Relaxed crystal structures

SrCdSbH (P3m1), relaxed in r2SCAN:
{"group": "P3m1", "cell": {"a": 4.658, "c": 5.134}, "sites": [["Sr", "1a", 0, 0, 0], ["Cd", "1b", "1/3", "2/3", 0.4282], ["Sb", "1c", "2/3", "1/3", 0.5828], ["H", "1b", "1/3", "2/3", 0.0613]]}

CaZnAsH (P3m1), relaxed in r2SCAN:
{"group": "P3m1", "cell": {"a": 4.096, "c": 4.66}, "sites": [["Ca", "1a", 0, 0, 0], ["Zn", "1b", "1/3", "2/3", 0.4447], ["As", "1c", "2/3", "1/3", 0.5813], ["H", "1b", "1/3", "2/3", 0.0825]]}

CaMgAsH (P3m1), relaxed in r2SCAN:
{"group": "P3m1", "cell": {"a": 4.235, "c": 5.034}, "sites": [["Ca", "1a", 0, 0, 0], ["Mg", "1b", "1/3", "2/3", 0.4936], ["As", "1c", "2/3", "1/3", 0.6415], ["H", "1b", "1/3", "2/3", 0.12]]}

CaCdAsH (P3m1), relaxed in r2SCAN:
{"group": "P3m1", "cell": {"a": 4.28, "c": 5.094}, "sites": [["Ca", "1a", 0, 0, 0], ["Cd", "1b", "1/3", "2/3", 0.4866], ["As", "1c", "2/3", "1/3", 0.6718], ["H", "1b", "1/3", "2/3", 0.1228]]}

SrMgAsH (P3m1), relaxed in r2SCAN:
{"group": "P3m1", "cell": {"a": 4.388, "c": 4.884}, "sites": [["Sr", "1a", 0, 0, 0], ["Mg", "1b", "1/3", "2/3", 0.4696], ["As", "1c", "2/3", "1/3", 0.5621], ["H", "1b", "1/3", "2/3", 0.0754]]}

SrMgSbH (P3m1), relaxed in r2SCAN:
{"group": "P3m1", "cell": {"a": 4.658, "c": 5.032}, "sites": [["Sr", "1a", 0, 0, 0], ["Mg", "1b", "1/3", "2/3", 0.4459], ["Sb", "1c", "2/3", "1/3", 0.5581], ["H", "1b", "1/3", "2/3", 0.0685]]}

BaMgAsH (P3m1), relaxed in r2SCAN:
{"group": "P3m1", "cell": {"a": 4.506, "c": 5.12}, "sites": [["Ba", "1a", 0, 0, 0], ["Mg", "1b", "1/3", "2/3", 0.4633], ["As", "1c", "2/3", "1/3", 0.5456], ["H", "1b", "1/3", "2/3", 0.0884]]}

LiLaAsH (P-6m2), relaxed in r2SCAN:
{"group": "P-6m2", "cell": {"a": 4.277, "c": 4.249}, "sites": [["Li", "1a", 0, 0, 0], ["La", "1d", "1/3", "2/3", 0.5], ["As", "1e", "2/3", "1/3", 0], ["H", "1b", 0, 0, 0.5]]}

LaCuAsH (P3m1), relaxed in r2SCAN:
{"group": "P3m1", "cell": {"a": 4.189, "c": 4.37}, "sites": [["La", "1a", 0, 0, 0], ["Cu", "1b", "1/3", "2/3", 0.4543], ["As", "1c", "2/3", "1/3", 0.5313], ["H", "1b", "1/3", "2/3", 0.0634]]}

LiYAsH (P-6m2), relaxed in r2SCAN:
{"group": "P-6m2", "cell": {"a": 4.089, "c": 4.011}, "sites": [["Li", "1a", 0, 0, 0], ["Y", "1d", "1/3", "2/3", 0.5], ["As", "1e", "2/3", "1/3", 0], ["H", "1b", 0, 0, 0.5]]}

SrCdAsH (P3m1), relaxed in r2SCAN:
{"group": "P3m1", "cell": {"a": 4.42, "c": 5.063}, "sites": [["Sr", "1a", 0, 0, 0], ["Cd", "1b", "1/3", "2/3", 0.4692], ["As", "1c", "2/3", "1/3", 0.6155], ["H", "1b", "1/3", "2/3", 0.0946]]}

LiLaSbH (P3m1), relaxed in r2SCAN:
{"group": "P3m1", "cell": {"a": 4.499, "c": 4.427}, "sites": [["La", "1a", 0, 0, 0], ["Li", "1b", "1/3", "2/3", 0.4876], ["Sb", "1c", "2/3", "1/3", 0.5034], ["H", "1b", "1/3", "2/3", 0.0083]]}

LiAcAsH (P-6m2), relaxed in HSE06:
{"group": "P-6m2", "cell": {"a": 4.386, "c": 4.39}, "sites": [["Li", "1a", 0, 0, 0], ["Ac", "1d", "1/3", "2/3", 0.5], ["As", "1e", "2/3", "1/3", 0], ["H", "1b", 0, 0, 0.5]]}

LiAcSbH (P3m1), relaxed in HSE06:
{"group": "P3m1", "cell": {"a": 4.581, "c": 4.603}, "sites": [["Ac", "1a", 0, 0, 0], ["Li", "1b", "1/3", "2/3", 0.4636], ["Sb", "1c", "2/3", "1/3", 0.509], ["H", "1b", "1/3", "2/3", 0.0307]]}

LiAcSbH (P3m1), relaxed in r2SCAN:
{"group": "P3m1", "cell": {"a": 4.599, "c": 4.643}, "sites": [["Ac", "1a", 0, 0, 0], ["Li", "1b", "1/3", "2/3", 0.4612], ["Sb", "1c", "2/3", "1/3", 0.5096], ["H", "1b", "1/3", "2/3", 0.0312]]}
